Relaxed surfaces of Ba7In4Zn2Sn6Br2 (R-3m)

Miller indices refer to the conventional cell with roughly a = 4.8 Å, c = 104.5 Å. A slab's termination, or an adsorbate's site, needn't be the most stable one. Unless it was free, the lattice is the bulk crystal's, which may come from another functional.

A (0001) slab (7 Ba, 2 Br, 4 In, 6 Sn and 2 Zn atoms), relaxed in r2SCAN+rVV10:
21
Lattice="4.86 0 0 -2.43 4.2089 0 0 0 48.1724" pbc="T T F"
Br 0 0 7.781
Ba 0 2.806 9.33
Sn 2.43 1.403 11.621
In 0 0 12.444
Ba 0 2.806 14.351
In 0 0 16.275
Sn 2.43 1.403 17.09
Ba 0 2.806 19.343
Sn 0 0 21.707
Zn 2.43 1.403 21.674
Ba 0 2.806 24.086
Zn 0 0 26.498
Sn 2.43 1.403 26.466
Ba 0 2.806 28.83
Sn 0 0 31.082
In 2.43 1.403 31.897
Ba 0 2.806 33.821
In 2.43 1.403 35.728
Sn 0 0 36.551
Ba 0 2.806 38.843
Br 2.43 1.403 40.391

A (01-12) slab (21 Ba, 6 Br, 12 In, 18 Sn and 6 Zn atoms), relaxed in r2SCAN+rVV10 with the first 35 atoms held:
63
Lattice="4.86 0 0 0 34.8138 0 0 0 31.0146" pbc="T T F"
Sn 0 27.395 12.147
Ba 2.43 14.329 12.498
Zn 0 31.954 12.516
Br 2.43 18.115 12.804
Sn 0 1.916 12.902
In 2.43 22.684 13.174
In 0 7.341 13.341
In 2.43 26.455 13.479
In 0 11.112 13.646
Sn 2.43 31.88 13.917
Br 0 15.681 14.015
Zn 2.43 1.842 14.304
Ba 0 19.467 14.321
Sn 2.43 6.401 14.672
Ba 0 24.451 14.724
Sn 2.43 11.831 15.111
Ba 0 29.403 15.125
Ba 0 34.135 15.507
Ba 0 4.054 15.89
Sn 2.43 21.626 15.903
Ba 0 9.006 16.29
Sn 2.43 27.056 16.342
Ba 0 13.99 16.693
Zn 2.43 31.615 16.711
Br 0 17.776 17
Sn 2.43 1.577 17.097
In 0 22.345 17.369
In 2.43 7.002 17.536
In 0 26.116 17.674
In 2.43 10.773 17.841
Sn 0 31.541 18.113
Br 2.43 15.342 18.21
Zn 0 1.503 18.499
Ba 2.43 19.128 18.516
Sn 0 6.062 18.867
Ba 0 9.712 7.897
In 2.43 7.446 8.934
Zn 2.43 32.263 8.936
Br 0 18.397 9.126
In 2.43 11.757 9.318
Sn 0 32.177 9.826
Ba 2.43 20.044 10.206
Sn 0 6.903 10.444
Sn 0 12.091 10.881
Ba 2.43 29.539 11.01
Ba 2.43 34.554 11.48
Ba 2.43 4.422 11.728
Sn 0 22.15 11.782
Ba 2.43 9.36 11.991
Ba 2.43 24.097 19.023
Sn 0 11.307 19.233
Ba 2.43 29.035 19.286
Ba 2.43 33.717 19.535
Ba 2.43 3.918 20.004
Sn 0 21.366 20.133
Sn 0 26.554 20.571
Ba 2.43 13.413 20.809
Sn 0 1.28 21.189
In 2.43 21.7 21.697
Br 0 15.06 21.889
Zn 2.43 1.194 22.078
In 2.43 26.011 22.08
Ba 0 23.745 23.118

A (11-20) slab (35 Ba, 10 Br, 20 In, 30 Sn and 10 Zn atoms), relaxed in r2SCAN+rVV10 with the first 21 atoms held:
105
Lattice="8.4178 0 0 2.8059 34.7005 0 0 0 25.52" pbc="T T F"
Ba 0 0 12.76
Sn 2.806 2.376 12.76
Zn 5.612 2.415 12.76
Ba 8.418 4.748 12.76
Sn 5.612 6.989 12.76
In 2.806 7.819 12.76
Ba 8.418 9.716 12.76
In 2.806 11.602 12.76
Sn 5.612 12.436 12.76
Ba 8.418 14.716 12.76
Br 2.806 16.186 12.76
Br 8.418 18.514 12.76
Ba 2.806 19.984 12.76
Sn 5.612 22.264 12.76
In 8.418 23.099 12.76
Ba 2.806 24.985 12.76
In 8.418 26.882 12.76
Sn 5.612 27.711 12.76
Ba 2.806 29.953 12.76
Zn 5.612 32.285 12.76
Sn 8.418 32.324 12.76
Br 2.989 16.296 7.423
Br 8.235 18.405 7.423
Ba 8.265 9.809 7.65
Ba 2.958 24.892 7.65
In 2.9 7.789 7.664
In 2.948 11.81 7.656
In 8.276 22.89 7.656
In 8.324 26.911 7.664
Sn 5.71 7.11 7.814
Sn 5.762 12.478 7.834
Ba 8.498 14.953 7.784
Ba 2.726 19.747 7.784
Sn 5.462 22.222 7.834
Sn 5.514 27.59 7.814
Sn 2.646 2.375 7.978
Ba 8.487 4.869 7.955
Ba 2.736 29.831 7.955
Sn 8.578 32.325 7.978
Ba 0 0 8.081
Zn 5.203 2.42 8.456
Zn 6.021 32.28 8.456
Ba 4.194 14.905 10.133
Ba 7.029 19.795 10.133
Sn 1.504 12.421 10.226
Sn 9.72 22.28 10.226
Ba 4.14 4.912 10.336
Sn 1.446 7.238 10.255
In 7.012 7.545 10.282
Ba 4.3 9.796 10.262
In 7.066 12.031 10.291
Br 7.112 16.28 10.266
Br 4.111 18.42 10.266
In 4.158 22.669 10.291
Ba 6.924 24.904 10.262
In 4.211 27.156 10.282
Sn 9.778 27.462 10.255
Ba 7.084 29.789 10.336
Zn 1.497 2.436 10.387
Sn 7.092 2.437 10.376
Sn 4.132 32.263 10.376
Zn 9.726 32.264 10.387
Ba 4.209 0 10.462
Ba 4.209 0 15.058
Zn 1.497 2.436 15.133
Sn 7.092 2.437 15.144
Sn 4.132 32.263 15.144
Zn 9.726 32.264 15.133
Ba 4.14 4.912 15.184
In 7.012 7.545 15.238
In 7.066 12.031 15.229
In 4.158 22.669 15.229
In 4.211 27.156 15.238
Ba 7.084 29.789 15.184
Sn 1.446 7.238 15.265
Ba 4.3 9.796 15.258
Sn 1.504 12.421 15.294
Br 7.112 16.28 15.254
Br 4.111 18.42 15.254
Sn 9.72 22.28 15.294
Ba 6.924 24.904 15.258
Sn 9.778 27.462 15.265
Ba 4.194 14.905 15.387
Ba 7.029 19.795 15.387
Zn 5.203 2.42 17.064
Zn 6.021 32.28 17.064
Ba 0 0 17.439
Sn 2.646 2.375 17.542
Sn 8.578 32.325 17.542
Ba 8.487 4.869 17.565
Ba 2.736 29.831 17.565
Sn 5.71 7.11 17.706
Sn 5.762 12.478 17.686
Ba 8.498 14.953 17.736
Ba 2.726 19.747 17.736
Sn 5.462 22.222 17.686
Sn 5.514 27.59 17.706
In 2.9 7.789 17.856
Ba 8.265 9.809 17.87
In 2.948 11.81 17.864
In 8.276 22.89 17.864
Ba 2.958 24.892 17.87
In 8.324 26.911 17.856
Br 2.989 16.296 18.097
Br 8.235 18.405 18.097

A (10-17) slab (21 Ba, 6 Br, 12 In, 18 Sn and 6 Zn atoms), relaxed in r2SCAN+rVV10 with the first 27 atoms held:
63
Lattice="4.86 0 0 -2.43 36.0635 0 0 0 29.4135" pbc="T T F"
Ba 2.43 3.618 12.061
In 0 17.641 12.466
Zn 0 27.245 12.665
Zn 2.43 32.274 12.699
In 0 5.815 12.897
Ba 2.43 19.838 13.303
Ba 0 34.901 13.414
Br 0 13.23 13.715
In 0 2.174 13.928
Sn 0 22.843 13.91
Sn 2.43 7 14.02
Sn 2.43 27.664 14.004
Ba 0 9.575 14.749
Ba 2.43 15.027 14.664
Ba 0 30.333 14.707
Sn 0 17.602 15.394
Sn 2.43 33.001 15.41
Sn 2.43 1.759 15.503
In 2.43 22.427 15.486
Br 2.43 11.372 15.699
Ba 0 25.764 16
Ba 0 4.764 16.111
In 2.43 18.787 16.516
Zn 2.43 28.391 16.714
Zn 0 33.421 16.749
In 2.43 6.961 16.947
Ba 0 20.984 17.353
Ba 0 2.439 8.054
Ba 0 23.551 8.197
In 2.43 4.833 8.663
Br 2.43 12.201 9.304
Zn 2.43 25.793 9.284
In 2.43 0.7 9.807
Sn 2.43 21.939 9.829
Sn 0 5.764 9.964
Sn 0 26.667 9.995
Ba 2.43 8.395 10.628
Ba 0 13.828 10.58
Ba 2.43 29.334 10.655
In 0 21.348 11.282
Sn 0 0.782 11.396
Sn 2.43 16.53 11.388
Br 0 10.228 11.569
Sn 0 31.77 11.567
Ba 2.43 24.603 12.232
Ba 0 -0.001 17.182
Br 2.43 14.374 17.845
Sn 0 28.895 17.846
Sn 0 8.072 18.026
Sn 2.43 23.82 18.018
In 2.43 3.253 18.132
Ba 2.43 10.774 18.833
Ba 0 16.207 18.786
Ba 2.43 31.332 18.758
Sn 2.43 18.838 19.449
Sn 0 33.998 19.419
Sn 0 2.663 19.585
In 0 23.902 19.606
Br 0 12.401 20.11
Zn 2.43 34.872 20.129
In 0 19.768 20.75
Ba 2.43 1.051 21.216
Ba 2.43 22.163 21.36

A (2 0 -2 11) slab (35 Ba, 10 Br, 20 In, 30 Sn and 10 Zn atoms), relaxed in r2SCAN+rVV10 with the first 57 atoms held:
105
Lattice="4.86 0 0 -2.43 71.0962 0 0 0 30.173" pbc="T T F"
Sn 0 38.869 12.2
Sn 0 64.818 12.179
In 2.43 4.282 12.705
Zn 2.43 29.384 12.872
Br 0 48.455 12.943
Ba 2.43 41.835 12.978
Sn 2.43 54.693 12.993
Ba 2.43 67.442 13.032
Sn 0 9.095 13.072
Br 2.43 15.332 13.122
Ba 0 21.953 13.087
Zn 0 34.403 13.193
In 0 59.505 13.36
Ba 2.43 11.624 13.946
Sn 2.43 24.919 13.865
In 0 43.98 13.938
Sn 0 70.066 13.886
Ba 2.43 36.985 14.056
Ba 2.43 62.807 14.063
Ba 0 17.072 14.172
Sn 0 29.726 14.233
In 0 55.812 14.181
Sn 0 3.777 14.254
In 0 40.287 14.759
Zn 0 65.389 14.926
Ba 2.43 6.743 15.032
Br 0 13.364 14.997
Sn 2.43 19.601 15.047
Ba 2.43 32.35 15.087
Sn 2.43 45.099 15.126
Ba 2.43 57.958 15.141
Br 0 51.337 15.176
Zn 2.43 70.408 15.247
In 0 24.414 15.414
Sn 0 34.975 15.94
Sn 0 60.924 15.919
In 0 8.889 15.992
Ba 0 47.629 16.001
Ba 2.43 1.894 16.11
Ba 2.43 27.716 16.117
In 0 20.721 16.235
Ba 2.43 53.077 16.227
Sn 2.43 39.782 16.308
Sn 2.43 65.731 16.287
In 0 5.196 16.813
Zn 0 30.297 16.98
Ba 0 42.748 17.086
Br 2.43 49.369 17.051
Sn 0 55.606 17.101
Ba 0 68.355 17.141
Sn 2.43 10.008 17.18
Br 0 16.246 17.23
Ba 2.43 22.866 17.195
Zn 2.43 35.317 17.301
In 2.43 60.419 17.468
Sn 0 25.832 17.973
Sn 2.43 70.979 17.994
Ba 2.43 26.023 8.14
Ba 0 40.873 8.936
Zn 0 28.125 9.42
Br 0 14.412 9.485
In 2.43 43.24 9.643
Sn 0 24.357 9.708
Ba 2.43 16.293 10.045
Sn 2.43 28.984 10.165
Ba 0 61.736 10.299
In 2.43 39.054 10.61
Br 2.43 50.402 10.732
Sn 0 18.842 10.822
Ba 0 5.889 10.9
Ba 0 31.588 10.979
Sn 0 44.087 11.013
In 2.43 23.743 11.136
Zn 2.43 64.265 11.189
In 2.43 8.157 11.791
Ba 2.43 46.724 11.806
Sn 2.43 59.98 11.852
Sn 2.43 33.96 12.036
In 2.43 19.528 12.094
Ba 0 52.037 12.086
Ba 0 26.802 12.301
Ba 0 37.899 17.872
Ba 0 12.664 18.087
Sn 2.43 30.741 18.137
In 2.43 45.173 18.079
Sn 2.43 4.721 18.321
Ba 2.43 17.977 18.367
In 2.43 56.544 18.382
Zn 2.43 0.436 18.984
In 2.43 40.958 19.037
Sn 0 20.614 19.16
Ba 0 33.113 19.194
Ba 0 58.812 19.273
Br 2.43 14.299 19.441
Sn 0 45.858 19.351
In 2.43 25.647 19.563
Ba 0 2.965 19.874
Sn 2.43 35.717 20.008
Ba 2.43 48.408 20.128
In 2.43 21.461 20.53
Sn 0 40.344 20.465
Br 0 50.289 20.688
Zn 0 36.576 20.753
Ba 0 23.828 21.237
Ba 2.43 38.678 22.033

A (11-23) slab (35 Ba, 10 Br, 20 In, 30 Sn and 10 Zn atoms), relaxed in r2SCAN+rVV10 with the first 37 atoms held:
105
Lattice="8.4178 0 0 -1.403 34.7855 0 0 0 27.7577" pbc="T T F"
Ba 0 4.397 11.786
Sn 5.612 6.633 11.943
In 2.806 7.46 12.001
Ba 0 9.353 12.134
In 2.806 11.234 12.265
Sn 5.612 12.067 12.324
Ba 0 14.341 12.483
Br 2.806 15.807 12.586
Br 0 18.13 12.748
Ba 2.806 19.596 12.851
Sn 5.612 21.87 13.01
In 0 22.703 13.068
Ba 2.806 24.584 13.2
In 0 26.477 13.333
Sn 5.612 27.304 13.391
Ba 2.806 29.54 13.547
Sn 0 31.906 13.713
Zn 5.612 31.867 13.71
Ba 2.806 34.276 13.879
Zn 1.403 1.9 14.048
Sn 7.015 1.861 14.045
Ba 4.209 4.227 14.211
Sn 1.403 6.463 14.367
In 7.015 7.29 14.425
Ba 4.209 9.183 14.558
In 7.015 11.064 14.689
Sn 1.403 11.897 14.748
Ba 4.209 14.171 14.907
Br 7.015 15.637 15.01
Br 4.209 17.96 15.172
Ba 7.015 19.426 15.275
Sn 1.403 21.7 15.434
In 4.209 22.533 15.492
Ba 7.015 24.414 15.624
In 4.209 26.307 15.757
Sn 1.403 27.134 15.815
Ba 7.015 29.37 15.971
Br 0.111 18.701 7.464
Ba 2.7 20.313 7.856
In -0.044 23.055 7.971
Ba 3.028 24.961 8.078
Sn 5.584 22.344 8.151
In -0.113 26.754 8.298
Sn 5.542 27.62 8.459
Ba 2.743 29.794 8.759
Sn 0.147 32.275 8.943
Sn 6.853 2.141 9.243
Ba 2.805 34.585 9.197
Ba 4.248 4.646 9.427
In 7.091 7.446 9.425
Ba 4.019 9.547 9.411
Zn 6.008 32.151 9.414
Sn 1.461 6.86 9.512
Zn 1.009 2.1 9.688
In 7.091 11.609 9.727
Sn 1.465 12.148 9.901
Br 3.878 18.156 9.9
Br 6.998 15.935 10.035
Ba 4.178 14.55 10.053
Ba 6.985 19.407 10.114
Sn 1.294 22.153 10.529
In 4.173 22.514 10.592
Ba 6.921 24.713 10.769
In 4.223 26.961 10.88
Sn 1.373 27.27 10.869
Ba 7.099 29.557 11.137
Zn 1.306 32.022 11.34
Sn 4.129 32.022 11.34
Ba 7.001 34.418 11.597
Sn 2.886 2.057 11.657
Zn 5.706 2.067 11.667
Zn 1.308 31.7 16.091
Sn 4.129 31.71 16.101
Ba 7.029 34.134 16.161
Sn 2.886 1.745 16.418
Zn 5.709 1.745 16.417
Ba -0.084 4.21 16.621
Sn 5.642 6.497 16.889
In 2.792 6.806 16.877
Ba 0.094 9.054 16.989
In 2.842 11.253 17.165
Sn 5.721 11.614 17.229
Ba 0.03 14.36 17.643
Br 0.017 17.832 17.723
Ba 2.837 19.217 17.705
Br 3.137 15.611 17.858
Sn 5.55 21.619 17.857
In -0.076 22.158 18.03
Zn 6.006 31.667 18.069
Sn 5.554 26.907 18.246
Zn 1.007 1.616 18.344
Ba 2.996 24.219 18.347
In -0.076 26.321 18.333
Ba 2.767 29.121 18.331
Sn 0.162 31.626 18.515
Ba 2.807 33.968 18.56
Sn 6.867 1.492 18.814
Ba 4.272 3.973 18.998
Sn 1.472 6.147 19.299
In 7.128 7.013 19.459
Sn 1.431 11.423 19.607
Ba 3.987 8.806 19.68
In 7.059 10.712 19.786
Ba 4.315 13.454 19.902
Br 6.904 15.066 20.293

A (11-26) slab (35 Ba, 10 Br, 20 In, 30 Sn and 10 Zn atoms), relaxed in r2SCAN+rVV10 with the first 51 atoms held:
105
Lattice="8.4178 0 0 2.8059 35.0392 0 0 0 29.9162" pbc="T T F"
Ba 8.418 13.9 12.186
Zn 9.821 31.636 12.217
Sn 4.209 31.675 12.222
Br 2.806 15.356 12.39
Ba 7.015 34.028 12.552
Br 8.418 17.661 12.713
Sn 7.015 1.342 12.881
Zn 1.403 1.381 12.887
Ba 2.806 19.117 12.917
Ba 4.209 3.691 13.21
Sn 5.612 21.375 13.233
In 8.418 22.201 13.349
Sn 1.403 5.911 13.521
In 7.015 6.732 13.636
Ba 2.806 24.069 13.61
Ba 4.209 8.611 13.899
In 8.418 25.948 13.874
Sn 5.612 26.769 13.989
In 7.015 10.479 14.161
Sn 1.403 11.305 14.277
Ba 2.806 28.989 14.3
Ba 4.209 13.563 14.593
Zn 5.612 31.299 14.623
Sn 8.418 31.338 14.629
Br 7.015 15.019 14.797
Ba 2.806 33.691 14.958
Br 4.209 17.324 15.12
Sn 2.806 1.005 15.288
Zn 5.612 1.044 15.293
Ba 7.015 18.78 15.323
Ba 8.418 3.354 15.617
Sn 9.821 21.038 15.64
In 4.209 21.864 15.755
Sn 5.612 5.574 15.928
In 2.806 6.395 16.043
Ba 7.015 23.732 16.017
Ba 8.418 8.274 16.306
In 4.209 25.611 16.28
Sn 9.821 26.432 16.395
In 2.806 10.142 16.567
Sn 5.612 10.968 16.683
Ba 7.015 28.652 16.706
Ba 8.418 13.226 16.999
Sn 4.209 31.001 17.035
Zn 9.821 30.962 17.03
Br 2.806 14.682 17.203
Ba 7.015 33.354 17.365
Br 8.418 16.987 17.526
Zn 1.403 0.707 17.7
Sn 7.015 0.668 17.694
Ba 2.806 18.443 17.73
Br 8.811 18.161 8.143
Ba 2.806 20.11 8.116
In 8.429 22.935 8.274
Sn 5.628 22.318 8.367
Ba 3.074 24.875 8.471
In 8.367 26.706 8.843
Sn 5.604 27.52 9.13
Ba 2.779 29.556 9.536
Sn 8.614 32.006 9.846
Br 4.247 18.155 10.118
Zn 6.065 31.762 10.279
Ba 2.81 34.34 10.257
Ba 7.095 19.575 10.361
Sn 2.6 1.685 10.488
Sn 9.806 21.962 10.789
Zn 5.176 1.64 10.888
Ba 8.429 4.126 10.869
In 4.244 22.403 10.87
Sn 5.658 6.302 11.113
In 2.874 6.929 11.08
Ba 8.217 8.995 11.181
Ba 7.02 24.44 11.162
In 4.247 26.492 11.439
Sn 9.824 26.939 11.495
In 2.877 11.003 11.66
Sn 5.671 11.538 11.857
Ba 7.138 29.177 11.96
Ba 4.086 3.165 17.957
Sn 5.553 20.805 18.059
In 8.346 21.339 18.256
Sn 1.4 5.404 18.421
In 6.977 5.851 18.477
Ba 3.007 23.347 18.735
Ba 4.204 7.903 18.755
In 8.35 25.414 18.836
Sn 5.566 26.041 18.803
In 6.979 9.94 19.046
Ba 2.795 28.217 19.047
Zn 6.047 30.703 19.029
Sn 1.418 10.381 19.127
Sn 8.623 30.658 19.429
Zn 5.158 0.581 19.637
Ba 4.129 12.768 19.555
Ba 2.802 33.043 19.659
Br 6.977 14.188 19.798
Sn 2.61 0.337 20.07
Ba 8.444 2.787 20.381
Sn 5.62 4.822 20.786
In 2.857 5.637 21.073
Ba 8.15 7.468 21.445
Sn 5.595 10.025 21.549
In 2.794 9.408 21.642
Ba 8.418 12.233 21.8
Br 2.413 14.182 21.773

A (11-29) slab (35 Ba, 10 Br, 20 In, 30 Sn and 10 Zn atoms), relaxed in r2SCAN+rVV10 with the first 37 atoms held:
105
Lattice="8.4178 0 0 -1.403 35.458 0 0 0 27.2646" pbc="T T F"
Ba 7.015 22.952 11.635
Sn 5.612 35.285 11.743
Zn 0 35.324 11.751
Ba 0 12.403 11.902
In 4.209 24.809 12.025
Ba 4.209 2.148 12.23
Br 2.806 13.842 12.204
Sn 1.403 25.62 12.195
Sn 1.403 4.342 12.691
Br 0 16.12 12.683
Ba 7.015 27.814 12.656
In 7.015 5.154 12.862
Ba 2.806 17.559 12.985
Zn 1.403 30.097 13.136
Sn 4.209 30.135 13.144
Ba 4.209 7.01 13.252
Sn 5.612 19.79 13.454
In 7.015 8.856 13.64
In 0 20.607 13.625
Ba 7.015 32.46 13.632
Sn 1.403 9.673 13.811
Ba 2.806 22.452 14.013
Sn 1.403 34.786 14.121
Zn 4.209 34.824 14.129
Ba 4.209 11.904 14.28
In 0 24.309 14.403
Ba 0 1.649 14.608
Br 7.015 13.342 14.582
Sn 5.612 25.121 14.573
Ba 2.806 27.314 15.034
Sn 5.612 3.842 15.069
Br 4.209 15.621 15.061
In 2.806 4.654 15.24
Ba 7.015 17.06 15.363
Sn 0 29.635 15.522
Zn 5.612 29.597 15.514
Ba 0 6.511 15.63
Br 0.204 17.363 7.558
Sn 1.524 5.529 7.824
Ba 6.873 28.644 8.101
Ba 4.029 8.078 8.228
Ba 2.756 18.969 8.17
In 7.263 6.378 8.271
Sn 4.332 31.043 8.439
In -0.036 21.503 8.613
In 7.16 9.78 8.691
Sn 5.611 20.922 8.701
Zn 1.796 30.982 8.935
Sn 1.537 10.577 8.981
Ba 3.032 23.509 9.011
Ba 6.962 33.373 9.015
Sn 2.594 0.188 9.379
Ba 4.203 13.002 9.512
In 0.07 25.711 9.554
Br 7.049 14.298 9.668
Zn 5.149 0.155 9.806
Ba 0.061 2.71 9.752
Sn 5.645 25.951 9.794
Br 3.94 16.562 9.915
Sn 5.655 4.936 10.233
Ba 7.033 17.781 10.249
In 2.812 5.278 10.322
Ba 2.897 28.119 10.292
Zn 5.479 30.523 10.805
Sn -0.08 30.552 10.792
Ba 0.217 7.574 11.022
Sn 1.331 20.4 11.068
In 4.204 20.926 11.187
In 2.877 9.769 11.308
Sn 5.705 10.11 11.304
Ba 2.766 32.916 11.403
Ba 2.846 32.004 15.861
Sn 1.31 19.353 15.96
In 4.138 19.694 15.957
In 2.81 8.537 16.078
Sn 5.684 9.063 16.197
Ba 6.798 21.889 16.243
Zn 0.133 34.398 16.459
Sn 5.691 34.369 16.473
In 4.203 24.185 16.942
Ba 4.118 1.344 16.973
Ba -0.018 11.682 17.015
Sn 1.36 24.527 17.031
Br 3.075 12.901 17.349
Sn 1.37 3.512 17.47
Ba 6.954 26.753 17.512
Zn 1.866 29.308 17.458
Br -0.034 15.165 17.597
In 6.945 3.752 17.71
Ba 2.812 16.461 17.753
Sn 4.421 29.275 17.886
Ba 7.067 31.548 18.249
Ba 3.983 5.953 18.254
Sn 5.478 18.885 18.283
Zn 3.816 33.939 18.329
Sn 1.403 8.54 18.563
In -0.146 19.683 18.573
In 7.051 7.96 18.651
Sn 1.28 33.878 18.826
Ba 2.986 21.385 19.037
In -0.248 23.085 18.994
Ba 4.259 10.493 19.094
Ba 0.141 0.819 19.164
Sn 5.49 23.933 19.44
Br 6.811 12.1 19.707

A (10-14) slab (21 Ba, 6 Br, 12 In, 18 Sn and 6 Zn atoms), relaxed in r2SCAN+rVV10 with the first 33 atoms held:
63
Lattice="4.86 0 0 0 35.1514 0 0 0 30.9037" pbc="T T F"
Sn 0 0.554 12.303
Br 0 16.933 12.496
Ba 2.43 23.544 12.848
Sn 2.43 5.332 12.951
Ba 0 13.183 13.102
Zn 0 30.975 13.067
Ba 2.43 18.608 13.646
Zn 2.43 0.816 13.681
Sn 0 26.46 13.798
Ba 0 8.247 13.901
Br 2.43 14.859 14.253
Sn 2.43 31.238 14.446
Ba 0 3.343 14.694
Sn 0 21.083 14.667
In 2.43 10.333 14.985
In 2.43 25.865 15.315
Ba 0 33.807 15.452
In 2.43 6.599 15.589
In 2.43 22.13 15.919
Sn 0 11.381 16.236
Ba 0 29.121 16.21
Sn 2.43 1.226 16.457
Br 2.43 17.605 16.651
Ba 0 24.216 17.003
Sn 0 6.004 17.106
Zn 2.43 31.647 17.222
Ba 2.43 13.855 17.257
Zn 0 1.488 17.836
Ba 0 19.28 17.801
Sn 2.43 27.132 17.953
Ba 2.43 8.919 18.056
Br 0 15.531 18.408
Sn 0 31.91 18.601
Ba 0 27.899 8.147
Br 2.43 16.18 8.92
Ba 0 18.07 9.49
Zn 2.43 29.929 9.55
Sn 2.43 26.151 9.618
Ba 2.43 7.52 9.821
Sn 0 30.743 10.342
Sn 2.43 20.569 10.402
In 0 9.859 10.657
In 0 25.449 11.006
Ba 2.43 33.316 11.281
In 0 5.566 11.37
In 0 21.167 11.72
Sn 2.43 10.601 12.083
Ba 2.43 28.435 12.349
Ba 2.43 4.029 18.555
Sn 2.43 21.863 18.82
In 0 11.297 19.183
In 0 26.898 19.534
Ba 2.43 34.299 19.623
In 0 7.014 19.898
In 0 22.604 20.247
Sn 2.43 11.894 20.502
Sn 0 1.721 20.562
Ba 2.43 24.944 21.083
Sn 2.43 6.313 21.286
Zn 2.43 2.534 21.354
Ba 0 14.393 21.413
Br 2.43 16.284 21.984
Ba 0 4.564 22.757

A (1 0 -1 10) slab (21 Ba, 6 Br, 12 In, 18 Sn and 6 Zn atoms), relaxed in r2SCAN+rVV10 with the first 35 atoms held:
63
Lattice="4.86 0 0 0 37.4294 0 0 0 30.8877" pbc="T T F"
In 0 12.86 12.396
Br 0 20.32 12.406
Zn 0 3.291 13.238
Ba 2.43 22.209 13.156
In 2.43 29.655 13.172
Ba 0 33.028 13.321
Sn 2.43 14.159 13.384
Sn 0 24.848 13.602
Ba 2.43 5.979 13.664
Zn 2.43 35.716 13.748
In 0 9.352 13.814
Ba 0 16.798 13.83
Br 2.43 18.687 14.579
In 2.43 26.147 14.59
Sn 0 36.278 15.034
Ba 0 28.422 15.184
Ba 2.43 1.578 15.444
Sn 2.43 9.109 15.425
Sn 2.43 31.475 15.462
Ba 0 12.163 15.704
Sn 0 4.306 15.854
In 2.43 14.437 16.298
Br 2.43 21.897 16.308
Zn 2.43 4.868 17.14
Ba 0 23.786 17.058
In 0 31.232 17.074
Ba 2.43 34.605 17.223
Sn 0 15.737 17.286
Sn 2.43 26.426 17.504
Ba 0 7.557 17.566
Zn 0 37.294 17.65
In 2.43 10.93 17.716
Ba 2.43 18.376 17.732
Br 0 20.265 18.482
In 0 27.725 18.492
Ba 0 8.815 7.966
In 2.43 11.317 8.188
Sn 0 12.292 9.471
Ba 2.43 31.435 9.805
In 2.43 7.234 9.906
Ba 2.43 14.923 9.965
Zn 0 34.07 10.287
Br 0 16.886 10.488
Sn 2.43 34.853 11.109
Ba 0 0.183 11.517
Sn 0 7.639 11.464
Sn 0 29.899 11.597
Ba 2.43 10.478 11.694
Sn 2.43 2.692 12.152
Sn 2.43 0.463 18.736
Ba 2.43 30.107 19.194
Sn 0 10.686 19.291
Ba 0 2.972 19.37
Sn 0 32.945 19.424
Sn 2.43 5.732 19.778
Br 0 23.699 20.399
Zn 0 6.514 20.601
Ba 2.43 25.662 20.923
In 2.43 33.351 20.982
Ba 2.43 9.15 21.082
Sn 0 28.292 21.417
In 2.43 29.268 22.7
Ba 0 31.769 22.922

A (1 1 -2 12) slab (35 Ba, 10 Br, 20 In, 30 Sn and 10 Zn atoms), relaxed in r2SCAN+rVV10 with the first 41 atoms held:
105
Lattice="8.4178 0 0 2.8059 36.0362 0 0 0 27.2784" pbc="T T F"
In 4.209 26.541 11.53
Ba 4.209 8.7 11.58
Br 8.418 17.828 11.613
Sn 9.821 27.34 11.754
Sn 2.806 0.977 11.94
Zn 5.612 1.015 11.951
Ba 2.806 19.244 12.01
In 7.015 10.517 12.089
Sn 1.403 11.32 12.314
Ba 7.015 29.498 12.359
Ba 8.418 3.261 12.58
Sn 5.612 21.439 12.625
In 8.418 22.242 12.85
Ba 4.209 13.515 12.929
Zn 9.821 31.744 12.988
Sn 4.209 31.782 12.998
Sn 5.612 5.419 13.185
Br 7.015 14.931 13.325
In 2.806 6.218 13.408
Ba 2.806 24.059 13.358
Ba 7.015 34.07 13.639
Ba 8.418 8.045 13.92
In 8.418 25.885 13.87
Br 4.209 17.173 13.953
Sn 5.612 26.684 14.094
Sn 7.015 0.322 14.28
Zn 1.403 0.359 14.291
Ba 7.015 18.588 14.35
In 2.806 9.861 14.429
Sn 5.612 10.665 14.654
Ba 2.806 28.843 14.699
Ba 4.209 2.605 14.92
Sn 9.821 20.783 14.965
In 4.209 21.587 15.19
Ba 8.418 12.86 15.269
Zn 5.612 31.089 15.328
Sn 8.418 31.126 15.338
Sn 1.403 4.764 15.524
In 7.015 5.563 15.748
Br 2.806 14.275 15.665
Ba 7.015 23.403 15.698
Sn 5.552 22.822 7.857
Ba 8.172 4.646 8.141
Br 7.436 16.201 8.221
In 8.236 23.601 8.279
In 2.771 7.145 8.391
Ba 3.062 25.4 8.359
Sn 5.589 6.881 8.489
Ba 4.522 15.077 8.522
Sn 4.188 33.938 8.542
Ba 8.213 9.447 8.975
Zn 10.142 33.188 9.006
Br 4.207 18.317 9.085
In 8.366 27.148 9.099
Ba 7.186 35.326 9.068
Sn 5.591 27.854 9.387
Ba 6.982 19.83 9.52
Zn 1.054 0.599 9.676
Sn 6.986 1.676 9.701
In 2.778 11.764 9.7
Sn 5.621 11.95 9.924
Ba 2.937 30.111 10.001
Sn 9.816 22.137 10.227
Ba 4.237 3.929 10.312
In 4.236 22.687 10.397
Ba 8.37 14.159 10.551
Sn 8.316 32.379 10.72
Zn 5.499 32.659 10.693
Sn 1.432 6.221 10.851
In 6.991 6.79 11.015
Br 2.756 15.612 11.012
Ba 6.959 24.715 11.111
Ba 11.087 34.658 11.693
Ba 2.943 33.481 15.585
Ba 4.265 7.389 16.167
Br 8.468 16.491 16.266
In 4.233 25.314 16.263
Sn 9.792 25.883 16.428
Zn 8.53 35.48 16.586
Sn 5.714 35.761 16.559
Ba 2.854 17.945 16.728
In 6.988 9.417 16.882
Ba 6.987 28.174 16.967
Sn 1.407 9.966 17.051
Ba 8.287 1.993 17.278
Sn 5.602 20.154 17.354
In 8.445 20.339 17.578
Sn 4.238 30.428 17.577
Zn 10.169 31.504 17.603
Ba 4.242 12.273 17.759
Sn 5.633 4.249 17.891
In 2.858 4.956 18.179
Br 7.017 13.786 18.193
Ba 6.844 32.814 18.211
Ba 3.011 22.656 18.303
Zn 3.887 34.951 18.272
Sn 9.842 34.202 18.736
Ba 6.702 17.026 18.756
Sn 5.635 25.222 18.789
Ba 8.161 6.704 18.92
In 8.453 24.959 18.888
In 2.987 8.503 19
Br 3.788 15.902 19.058
Ba 3.052 27.457 19.137
Sn 5.671 9.281 19.422
